Relaxed structures from a DFT study of interstitial H near the interface of amorphous HfO2 on amorphous InGaZn4O7

They can include metastable forms and reference structures, such as a clean host or a free molecule. Learned potentials proposed many of the starting structures, and made any amorphous part.

A periodic cell (Ga11HHf40In11O157Zn44, charge +1), relaxed in r2SCAN:
264
Lattice="11 0 0 0 11 0 0 0 26.5684" pbc="T T T"
O 4.379 8.613 0.133
O 10.944 7.122 0.558
O 2.942 6.471 0.658
In 1.497 2.516 0.842
O 6.761 8.972 0.925
O 9.71 9.502 0.885
Zn 7.335 7.115 1.126
Zn 0.147 10.794 1.057
O 6.173 5.553 1.322
Zn 5.905 1.797 1.435
O 1.292 4.473 1.468
Zn 2.855 8.365 1.455
O 1.859 9.967 1.458
O 5.175 10.982 1.537
In 7.981 10.513 1.595
O 10.868 1.579 2.018
Zn 4.422 6.015 1.967
Zn 3.325 0.053 2.144
Zn 10.164 7.932 2.183
O 7.802 1.443 2.32
O 2.638 1.857 2.469
Zn 5.534 9.141 2.525
O 5.412 3.241 2.593
O 8.909 4.128 2.668
Zn 6.935 4.368 2.693
Ga 9.306 2.363 2.768
O 8.423 7.257 2.789
O 4.233 7.798 2.87
Zn 1.471 5.17 3.215
O 3.452 5.413 3.605
O 0.117 6.502 3.647
O 7.05 9.954 3.587
Zn 0.991 1.837 3.706
In 3.741 3.213 3.737
O 10.265 9.171 3.907
O 3.999 10.571 3.998
In 9.054 5.707 4.117
Zn 5.793 0.249 4.368
O 1.724 3.518 4.436
O 9.964 1.875 4.509
Zn 8.214 8.683 4.452
O 7.105 4.876 4.623
Ga 3.623 7.038 4.597
O 2.196 8.347 4.564
Zn 10.148 10.939 4.704
Ga 0.41 7.951 4.759
O 5.031 2.057 5.032
O 1.28 0.293 5.077
Ga 2.745 10.025 5.154
Zn 6.375 3.356 5.459
O 8.284 7.193 5.673
O 5.059 7.371 5.701
Zn 1.054 4.681 5.908
O 10.059 4.954 5.858
Zn 9.568 3.063 6.095
Zn 6.539 6.137 6.085
O 8.91 10.389 6.096
O 2.39 6.084 6.252
O 6.017 10.845 6.376
Ga 1.194 1.345 6.626
O 0.105 7.93 6.568
O 7.774 2.415 6.729
Zn 5.386 8.982 6.709
Zn 4.681 1.299 6.765
Ga 7.701 0.498 6.918
O 0.465 2.985 6.919
O 5.367 4.492 6.876
O 3.305 9.483 6.868
In 9.484 6.562 7.316
Zn 10.208 9.557 7.35
O 2.861 1.125 7.392
Zn 3.72 5.283 7.45
Zn 2.005 7.658 7.526
O 0.138 0.275 7.702
O 7.652 5.5 7.967
O 6.374 8.334 8.316
In 6.6 3.63 8.405
Ga 2.673 10.453 8.442
O 5.234 2.006 8.513
O 7.723 0.261 8.732
Zn 0.66 3.875 8.704
O 10.718 5.569 8.72
O 9.427 8.378 8.741
O 3.515 6.887 8.817
O 1.496 9.067 8.842
O 2.625 4.13 8.868
Zn 3.335 2.346 9.21
Ga 0.255 0.919 9.431
Zn 4.652 8.354 9.394
Zn 5.777 0.507 9.579
In 6.747 6.441 9.58
O 4.212 10.244 9.569
O 2.061 0.77 9.828
O 10.685 2.589 9.798
In 7.734 9.326 9.769
O 5.357 4.88 10.041
In 10.972 8.932 10.296
Zn 8.277 1.326 10.422
O 7.364 3.089 10.403
In 3.299 5.51 10.411
Ga 10.296 5.904 10.449
O 10.13 10.872 10.386
O 6.05 7.974 10.814
O 8.441 6.11 10.864
O 4.059 2.096 11.085
O 0.532 7.102 11.094
O 6.914 10.95 11.067
Zn 5.569 3.354 11.373
O 8.957 8.867 11.482
In 3.335 10.956 11.494
Zn 8.428 4.239 11.591
O 10.412 4.532 11.702
Zn 10.748 2.605 11.756
O 1.603 9.77 11.924
O 2.249 4.613 12.02
O 3.723 6.851 12.108
Zn 2.069 7.927 12.183
O 9.08 1.567 12.291
Zn 2.652 2.702 12.309
Zn 9.452 10.606 12.251
Zn 8.359 7.382 12.519
Ga 5.189 7.92 12.516
O 4.729 9.704 12.558
O 1.007 1.796 12.944
Zn 6.425 10.716 12.909
Zn 0.498 5.457 13.067
O 5.146 4.041 13.204
O 6.595 7.068 13.384
O 3.678 0.828 13.476
O 8.197 4.074 13.528
Zn 3.415 5.153 13.548
O 6.524 1.586 13.714
Zn 1.064 10.834 13.686
Zn 6.569 5.144 13.822
O 1.42 7.07 13.789
Ga 8.262 2.242 13.855
O 9.579 6.637 13.863
O 10.22 9.942 13.893
O 2.943 3.177 14.314
O 7.181 9.597 14.306
Zn 10.768 8.097 14.361
Hf 4.75 2.116 14.553
O 10.92 4.24 14.625
Zn 4.074 10.156 14.553
O 4.531 8.17 14.731
O 2.179 9.665 14.877
Hf 1.135 2.669 14.966
O 9.313 1.529 15.19
H 4.857 4.539 15.347
Hf 9.265 5.227 15.326
Hf 2.588 7.668 15.442
Hf 8.776 10.309 15.405
O 3.147 5.7 15.467
Hf 6.534 7.859 15.522
O 1.007 0.824 15.572
O 7.23 5.88 15.57
O 4.776 0.774 16.043
O 5.037 3.831 15.984
O 8.481 8.332 16.128
O 8.154 3.757 16.228
O 0.661 7.87 16.173
O 7.545 0.457 16.553
O 10.287 9.957 16.651
O 1.794 3.299 16.795
Hf 1.336 10.255 16.872
O 5.412 6.587 17.045
O 5.876 9.135 17.001
O 9.767 5.998 17.092
Hf 8.709 2.079 17.242
O 2.932 8.782 17.176
Hf 3.26 4.676 17.268
Hf 6.637 4.786 17.426
Hf 10.135 7.982 17.509
Hf 5.847 0.109 17.674
O 1.934 0.693 18.083
O 10.221 3.507 18.078
Hf 4.51 7.979 18.186
O 10.148 1.015 18.288
O 7.229 2.905 18.346
O 2.933 6.296 18.371
Hf 0.877 2.289 18.513
O 4.861 4.251 18.452
O 0.428 9.304 18.657
O 7.685 5.846 18.753
O 8.77 8.677 18.934
O 7.485 0.336 19.015
O 4.737 9.915 18.983
O 5.086 1.52 19.218
O 2.29 3.853 19.182
Hf 9.582 5.124 19.195
O 0.173 6.711 19.226
Hf 9.326 10.624 19.593
O 5.618 7.441 19.85
Hf 4.177 3.255 20.106
Hf 1.766 5.686 20.152
Hf 7.199 2.027 20.345
Hf 7.657 7.718 20.325
O 8.636 3.663 20.407
O 0.615 2.025 20.514
Hf 1.101 8.874 20.45
Hf 4.364 0.013 20.578
O 2.399 10.386 20.613
O 2.682 7.57 20.714
O 10.927 4.672 20.773
O 8.971 1.153 20.858
O 8.946 6.411 20.966
O 5.88 3.462 21.107
O 10.852 10.39 21.06
O 3.337 1.722 21.191
O 3.511 4.963 21.224
O 8.329 9.541 21.293
O 6.157 0.552 21.453
Hf 10 2.771 21.589
Hf 4.678 7.396 21.698
Hf 1.576 0.801 21.885
O 4.705 9.466 21.894
O 10.948 7.976 22.046
O 6.697 8.003 22.183
O 1.371 5.903 22.35
Hf 10.162 5.922 22.524
O 5.729 5.899 22.641
O 7.817 2.551 22.678
Hf 6.588 10.055 22.732
O 1.661 3.157 22.908
Hf 9.9 9.882 22.878
O 10.815 1.157 22.977
Hf 6.51 4.085 22.998
O 1.551 9.723 23.005
O 10.263 3.957 23.235
Hf 2.875 4.598 23.162
O 3.571 7.332 23.388
O 8.245 5.494 23.475
Hf 1.538 7.697 23.456
O 4.59 3.475 23.63
O 8.28 10.896 23.571
O 2.413 0.951 23.788
O 8.848 8.26 23.778
Hf 7.093 7.098 24.12
O 5.711 0.605 24.245
Hf 0.476 2.475 24.527
O 10.945 6.735 24.483
O 6.064 8.914 24.518
Hf 7.731 1.51 24.668
O 2.434 5.68 24.844
O 10.749 9.714 24.781
Hf 4.06 1.873 24.871
Zn 9.098 4.159 24.937
O 7.15 3.578 24.991
Hf 1.829 10.427 25.02
O 9.511 2.104 25.147
O 5.588 6.116 25.259
O 2.119 8.41 25.285
O 2.366 2.941 25.539
Hf 3.894 7.155 25.48
Hf 9.842 8.114 25.661
O 3.649 0.034 25.807
O 10.948 4.127 25.752
O 8.176 7.024 25.924
O 0.813 0.9 26.053
Hf 5.547 10.184 26.088
O 7.27 0.397 26.33
Zn 5.887 4.404 26.289
O 5.074 2.615 26.404
Hf 1.08 5.649 26.411

A periodic cell (Ga11HHf40In11O157Zn44, charge +1), relaxed in r2SCAN:
264
Lattice="11 0 0 0 11 0 0 0 26.5684" pbc="T T T"
O 4.386 8.611 0.136
O 10.943 7.111 0.547
O 2.953 6.467 0.655
In 1.475 2.503 0.86
O 6.771 8.968 0.911
O 9.716 9.491 0.868
Zn 7.337 7.108 1.111
Zn 0.158 10.777 1.059
O 6.175 5.549 1.313
Zn 5.896 1.792 1.434
Zn 2.86 8.36 1.448
O 1.286 4.469 1.482
O 1.863 9.959 1.486
O 5.166 10.976 1.526
In 7.988 10.511 1.578
O 10.86 1.564 2.027
Zn 4.424 6.008 1.968
Zn 3.325 0.048 2.17
Zn 10.172 7.922 2.177
O 7.798 1.439 2.309
O 2.628 1.849 2.488
Zn 5.537 9.14 2.504
O 5.396 3.245 2.579
O 8.903 4.121 2.667
Zn 6.928 4.362 2.69
Ga 9.3 2.356 2.77
O 8.427 7.25 2.779
O 4.239 7.798 2.871
Zn 1.472 5.172 3.227
O 3.453 5.418 3.613
O 0.117 6.512 3.649
O 7.052 9.95 3.576
Zn 0.985 1.833 3.725
In 3.737 3.21 3.743
O 10.256 9.174 3.913
O 4.002 10.57 4.021
In 9.055 5.699 4.115
Zn 5.802 0.235 4.38
O 1.721 3.521 4.445
Zn 8.205 8.661 4.419
O 9.958 1.875 4.512
O 7.101 4.874 4.618
Ga 3.628 7.049 4.594
O 2.196 8.351 4.586
Zn 10.13 10.938 4.716
Ga 0.406 7.958 4.768
O 5.037 2.054 5.031
O 1.278 0.293 5.099
Ga 2.746 10.028 5.18
Zn 6.373 3.357 5.467
O 8.281 7.193 5.665
O 5.056 7.379 5.709
Zn 1.052 4.678 5.92
O 10.056 4.954 5.861
Zn 9.566 3.061 6.1
Zn 6.535 6.138 6.082
O 8.908 10.42 6.128
O 2.377 6.085 6.266
O 6.021 10.843 6.388
O 0.096 7.938 6.578
Ga 1.193 1.338 6.651
O 7.774 2.424 6.745
Zn 5.381 8.985 6.726
Zn 4.679 1.294 6.763
O 0.458 2.977 6.927
O 5.365 4.502 6.871
O 3.307 9.497 6.9
Ga 7.691 0.511 6.958
In 9.476 6.566 7.316
O 2.864 1.132 7.419
Zn 10.191 9.562 7.361
Zn 3.718 5.288 7.452
Zn 1.995 7.651 7.542
O 0.157 0.258 7.734
O 7.645 5.52 7.967
O 6.358 8.34 8.342
In 6.604 3.647 8.404
O 5.251 2.016 8.492
Ga 2.667 10.452 8.483
Zn 0.65 3.876 8.711
O 10.706 5.571 8.726
O 7.705 0.274 8.777
O 3.51 6.881 8.822
O 9.402 8.386 8.751
O 2.614 4.137 8.867
O 1.505 9.049 8.876
Zn 3.328 2.35 9.191
Zn 4.629 8.347 9.41
Ga 0.26 0.915 9.46
Zn 5.744 0.563 9.639
In 6.74 6.463 9.584
O 4.212 10.238 9.626
O 10.685 2.588 9.808
In 7.705 9.347 9.799
O 2.062 0.761 9.856
O 5.361 4.899 10.028
In 10.946 8.921 10.29
O 7.372 3.114 10.409
In 3.298 5.497 10.419
O 10.132 10.863 10.405
Zn 8.249 1.343 10.459
Ga 10.282 5.904 10.455
O 6.043 8.009 10.843
O 8.428 6.113 10.867
O 4.096 2.099 11.018
O 0.517 7.106 11.102
O 6.869 10.968 11.127
Zn 5.576 3.362 11.35
O 8.934 8.864 11.498
In 3.374 10.955 11.538
Zn 8.412 4.258 11.636
O 10.407 4.538 11.712
Zn 10.757 2.613 11.762
O 2.277 4.575 12.04
O 1.635 9.787 11.964
O 3.717 6.871 12.075
Zn 2.073 7.935 12.186
Zn 9.422 10.614 12.248
O 9.078 1.579 12.314
Zn 2.725 2.645 12.352
Zn 8.323 7.363 12.52
Ga 5.192 7.91 12.531
O 4.705 9.684 12.795
O 1.01 1.81 12.954
Zn 6.398 10.767 12.993
Zn 0.545 5.424 13.053
O 5.157 4.028 13.169
O 3.726 0.991 13.406
O 6.585 7.043 13.417
O 8.194 4.09 13.564
Zn 3.443 5.095 13.572
Zn 1.07 10.814 13.679
O 6.557 1.612 13.813
O 1.363 7.087 13.772
Ga 8.293 2.265 13.899
O 9.518 6.628 13.893
O 10.231 9.952 13.873
Zn 6.523 5.099 13.955
Zn 10.692 8.092 14.283
O 7.232 9.579 14.315
O 2.931 3.212 14.379
O 10.937 4.253 14.629
Zn 3.975 10.433 14.629
Hf 4.82 2.308 14.652
O 4.502 7.827 14.732
O 2.248 9.617 14.894
Hf 1.122 2.655 14.958
H 4.505 6.877 14.975
O 9.379 1.522 15.206
Hf 9.292 5.224 15.37
O 3.12 5.734 15.423
Hf 8.816 10.357 15.395
O 1.08 0.783 15.535
Hf 2.393 7.647 15.517
Hf 6.659 7.877 15.546
O 7.287 5.888 15.611
O 4.735 0.736 16
O 5.091 3.785 16.041
O 0.533 7.795 16.138
O 8.178 3.726 16.223
O 8.511 8.354 16.169
O 7.531 0.477 16.51
O 10.314 9.96 16.619
O 1.787 3.29 16.79
O 5.808 9.146 16.907
Hf 1.343 10.314 16.931
O 5.438 6.604 17.022
Hf 3.35 4.598 17.133
O 9.77 6.002 17.166
O 2.846 8.787 17.224
Hf 8.7 2.064 17.281
Hf 6.592 4.74 17.388
Hf 5.838 0.108 17.64
Hf 10.111 8.005 17.556
O 1.961 0.743 18.096
O 10.211 3.505 18.094
O 2.939 6.25 18.237
Hf 4.478 7.943 18.165
O 10.177 1.011 18.274
O 7.239 2.925 18.369
Hf 0.881 2.336 18.53
O 4.864 4.292 18.494
O 0.341 9.397 18.672
O 7.651 5.84 18.771
O 8.71 8.7 18.916
O 4.764 9.896 18.943
O 7.521 0.374 18.96
O 5.075 1.507 19.181
O 2.306 3.832 19.178
Hf 9.529 5.115 19.211
O 0.243 6.855 19.285
Hf 9.351 10.621 19.59
O 5.605 7.442 19.819
Hf 4.174 3.244 20.09
Hf 1.812 5.688 20.078
Hf 7.2 2.019 20.35
Hf 7.635 7.698 20.302
O 8.634 3.664 20.425
Hf 1.076 8.8 20.413
O 0.631 2.015 20.524
Hf 4.35 10.986 20.538
O 2.739 7.569 20.59
O 2.39 10.335 20.556
O 10.947 4.684 20.727
O 8.984 1.148 20.847
O 8.973 6.427 20.94
O 5.872 3.437 21.11
O 10.87 10.368 21.067
O 3.331 1.682 21.181
O 3.533 4.996 21.178
O 8.335 9.535 21.28
O 6.154 0.524 21.409
Hf 10.02 2.757 21.585
Hf 4.668 7.392 21.668
Hf 1.582 0.733 21.859
O 4.69 9.459 21.877
O 10.943 7.999 22.064
O 6.689 8 22.157
O 1.385 5.952 22.306
Hf 10.193 5.915 22.49
O 5.721 5.893 22.62
O 7.81 2.532 22.664
Hf 6.566 10.055 22.723
Hf 9.866 9.877 22.857
O 10.83 1.166 22.951
O 1.707 3.25 22.955
Hf 6.522 4.084 22.984
O 1.644 9.723 22.998
Hf 2.926 4.681 23.137
O 10.279 3.961 23.21
O 8.249 5.497 23.436
O 3.549 7.293 23.357
Hf 1.519 7.714 23.477
O 4.601 3.494 23.633
O 8.264 10.895 23.557
O 2.359 0.998 23.791
O 8.821 8.272 23.779
Hf 7.09 7.088 24.098
O 5.71 0.596 24.221
Hf 0.524 2.471 24.507
O 10.932 6.721 24.471
O 6.033 8.895 24.502
Hf 7.737 1.514 24.659
O 10.777 9.669 24.73
Hf 4.054 1.892 24.859
Zn 9.124 4.149 24.912
O 2.432 5.685 24.851
O 7.174 3.587 24.975
Hf 1.839 10.433 25.01
O 9.528 2.098 25.104
O 5.584 6.108 25.242
O 2.136 8.414 25.293
Hf 3.898 7.16 25.472
O 2.385 2.918 25.595
Hf 9.836 8.101 25.648
O 10.967 4.11 25.744
O 3.656 0.032 25.774
O 8.173 7.004 25.907
O 0.807 0.879 26.052
Hf 5.547 10.183 26.071
O 7.274 0.387 26.313
Zn 5.902 4.403 26.274
O 5.112 2.6 26.378
Hf 1.086 5.634 26.418

A periodic cell (Ga11HHf40In11O157Zn44, net moment 1 μB), relaxed in r2SCAN:
264
Lattice="11 0 0 0 11 0 0 0 26.5684" pbc="T T T"
O 4.382 8.616 0.131
O 10.94 7.106 0.541
O 2.96 6.46 0.644
In 1.459 2.507 0.868
O 6.764 8.966 0.917
O 9.709 9.484 0.863
Zn 7.336 7.108 1.125
Zn 0.135 10.784 1.067
O 6.174 5.548 1.303
Zn 5.893 1.797 1.447
O 1.879 9.974 1.368
O 1.276 4.475 1.479
Zn 2.869 8.361 1.463
O 5.168 10.981 1.513
In 7.986 10.502 1.599
O 10.845 1.564 2.025
Zn 4.425 5.997 1.974
Zn 3.319 0.053 2.146
Zn 10.165 7.913 2.183
O 7.787 1.442 2.302
O 2.619 1.846 2.484
Zn 5.534 9.135 2.53
O 5.37 3.263 2.553
O 8.893 4.125 2.664
Zn 6.915 4.363 2.696
Ga 9.286 2.361 2.78
O 8.419 7.257 2.779
O 4.231 7.791 2.862
Zn 1.46 5.175 3.229
O 3.444 5.413 3.603
O 0.108 6.52 3.633
O 7.046 9.956 3.578
Zn 0.975 1.84 3.727
In 3.73 3.212 3.751
O 10.264 9.182 3.892
O 3.998 10.563 3.988
In 9.042 5.709 4.119
Zn 5.792 0.249 4.377
O 1.708 3.528 4.435
O 9.954 1.879 4.513
O 2.193 8.356 4.548
Zn 8.215 8.7 4.468
O 7.087 4.883 4.612
Ga 3.611 7.031 4.611
Zn 10.148 10.942 4.718
Ga 0.406 7.963 4.757
O 5.037 2.063 5.024
O 1.278 0.294 5.085
Ga 2.748 10.027 5.163
Zn 6.379 3.364 5.483
O 8.285 7.197 5.666
O 5.065 7.386 5.683
Zn 1.06 4.692 5.918
O 10.063 4.964 5.855
Zn 9.574 3.071 6.109
Zn 6.534 6.145 6.091
O 8.899 10.377 6.094
O 2.404 6.099 6.245
O 6.015 10.85 6.375
Ga 1.197 1.35 6.638
O 0.11 7.941 6.567
O 7.781 2.417 6.729
Zn 5.383 8.985 6.713
Zn 4.687 1.315 6.769
Ga 7.701 0.501 6.923
O 0.473 2.996 6.925
O 5.367 4.507 6.884
O 3.302 9.483 6.878
In 9.486 6.572 7.318
O 2.865 1.125 7.399
Zn 10.21 9.566 7.357
Zn 3.717 5.289 7.476
Zn 2.006 7.668 7.538
O 0.116 0.295 7.705
O 7.662 5.514 7.96
O 6.369 8.339 8.317
In 6.617 3.638 8.409
O 5.239 2.019 8.513
Ga 2.683 10.461 8.463
O 7.72 0.27 8.742
Zn 0.659 3.889 8.711
O 10.726 5.589 8.734
O 3.5 6.893 8.837
O 9.427 8.393 8.751
O 2.621 4.146 8.891
O 1.49 9.084 8.852
Zn 3.335 2.359 9.214
Ga 0.258 0.932 9.436
Zn 4.647 8.36 9.389
Zn 5.774 0.53 9.6
In 6.746 6.453 9.574
O 4.217 10.251 9.597
O 2.061 0.78 9.838
O 10.676 2.602 9.803
In 7.726 9.341 9.778
O 5.359 4.901 10.058
In 10.962 8.942 10.3
Zn 8.287 1.359 10.416
O 7.38 3.117 10.421
In 3.306 5.512 10.446
O 10.134 10.889 10.399
Ga 10.297 5.92 10.462
O 6.062 8.008 10.819
O 8.442 6.13 10.872
O 4.076 2.107 11.068
O 0.533 7.119 11.121
O 6.923 10.989 11.097
Zn 5.582 3.361 11.367
O 8.947 8.879 11.499
In 3.359 10.989 11.525
Zn 8.419 4.276 11.626
O 10.418 4.554 11.726
Zn 10.761 2.626 11.751
O 1.626 9.795 11.954
O 2.292 4.613 12.099
O 3.731 6.882 12.137
Zn 2.078 7.943 12.179
Zn 9.424 10.633 12.24
O 9.085 1.602 12.31
Zn 2.734 2.687 12.392
Zn 8.324 7.379 12.512
Ga 5.199 7.954 12.497
O 4.733 9.735 12.63
Zn 6.398 10.798 12.936
O 1.013 1.835 12.963
Zn 0.579 5.434 13.055
O 5.156 4.005 13.203
O 6.559 7.072 13.411
O 3.701 0.941 13.487
O 8.183 4.128 13.567
Zn 3.502 5.135 13.624
Zn 1.082 10.857 13.67
O 6.548 1.612 13.816
O 1.412 7.092 13.804
Ga 8.27 2.294 13.862
Zn 6.493 5.13 13.949
O 9.53 6.681 13.897
O 10.235 9.972 13.874
Zn 10.749 8.117 14.321
O 7.179 9.617 14.315
O 2.927 3.231 14.422
Zn 4.103 10.256 14.617
Hf 4.793 2.232 14.675
O 10.915 4.291 14.65
O 4.532 8.226 14.843
O 2.202 9.725 14.906
Hf 1.097 2.684 14.953
O 9.333 1.545 15.185
Hf 9.257 5.278 15.345
Hf 2.559 7.737 15.423
Hf 8.798 10.356 15.369
O 3.252 5.789 15.505
Hf 6.581 7.94 15.489
O 0.985 0.846 15.58
O 7.225 5.924 15.626
O 4.793 0.677 16.037
O 5.056 3.737 16.079
O 8.511 8.37 16.113
O 8.172 3.748 16.213
H 4.665 6.298 16.242
O 0.639 7.937 16.162
O 7.563 0.441 16.569
O 10.268 10.012 16.638
O 1.748 3.282 16.81
Hf 1.311 10.3 16.874
O 5.291 6.544 16.973
O 9.798 6.034 17.141
O 5.892 9.043 17.096
Hf 8.744 2.064 17.213
Hf 3.317 4.517 17.173
O 2.859 8.78 17.237
Hf 6.597 4.604 17.38
Hf 10.119 8.034 17.493
Hf 5.86 0.05 17.686
O 1.936 0.715 18.091
O 10.216 3.509 18.051
O 10.139 1.026 18.308
O 7.221 2.806 18.313
O 2.951 6.187 18.279
Hf 4.384 7.98 18.276
Hf 0.868 2.296 18.537
O 4.859 4.231 18.514
O 7.629 5.737 18.698
O 0.316 9.419 18.672
O 8.739 8.657 18.913
O 7.468 0.245 19.046
O 4.667 9.896 18.978
O 5.081 1.478 19.231
O 2.307 3.789 19.193
Hf 9.52 5.094 19.179
O 0.299 6.883 19.317
Hf 9.355 10.588 19.586
O 5.644 7.423 19.82
Hf 4.175 3.22 20.124
Hf 1.837 5.677 20.061
Hf 7.191 1.961 20.338
Hf 7.652 7.726 20.326
O 8.633 3.616 20.357
Hf 1.067 8.771 20.383
O 0.618 2 20.538
O 2.816 7.594 20.489
O 2.381 10.317 20.581
Hf 4.335 10.982 20.587
O 10.932 4.678 20.709
O 8.973 1.11 20.854
O 8.96 6.4 20.903
O 5.892 3.414 21.108
O 10.872 10.345 21.071
O 3.316 1.669 21.22
O 3.556 5 21.171
O 8.348 9.509 21.288
O 6.144 0.522 21.459
Hf 9.988 2.738 21.581
Hf 4.684 7.383 21.671
Hf 1.56 0.705 21.871
O 4.695 9.445 21.901
O 10.935 7.996 22.064
O 6.69 7.994 22.174
O 1.407 5.979 22.269
Hf 10.209 5.902 22.45
O 5.721 5.879 22.623
O 7.85 2.544 22.653
Hf 6.565 10.05 22.762
Hf 9.873 9.876 22.869
O 10.818 1.162 22.954
O 1.731 3.283 22.981
Hf 6.538 4.076 22.974
O 1.633 9.725 23.03
Hf 2.956 4.706 23.138
O 10.29 3.96 23.189
O 3.541 7.284 23.341
O 8.26 5.504 23.411
Hf 1.506 7.715 23.488
O 4.614 3.488 23.624
O 8.271 10.908 23.553
O 2.325 1.003 23.812
O 8.802 8.294 23.799
Hf 7.094 7.076 24.11
O 5.722 0.58 24.228
Hf 0.541 2.469 24.503
O 10.921 6.718 24.456
O 6.026 8.88 24.515
Hf 7.745 1.513 24.676
O 10.774 9.664 24.744
O 2.426 5.695 24.842
Hf 4.05 1.896 24.86
Zn 9.141 4.154 24.894
O 7.187 3.594 24.962
O 9.535 2.106 25.099
Hf 1.837 10.43 25.055
O 5.577 6.101 25.236
O 2.133 8.402 25.298
Hf 3.9 7.166 25.474
O 2.402 2.915 25.615
O 10.982 4.11 25.729
Hf 9.828 8.097 25.656
O 3.666 0.037 25.763
O 8.171 6.986 25.911
O 0.793 0.892 26.054
Hf 5.555 10.184 26.085
O 7.303 0.368 26.309
Zn 5.913 4.399 26.275
O 5.143 2.585 26.357
Hf 1.091 5.637 26.419
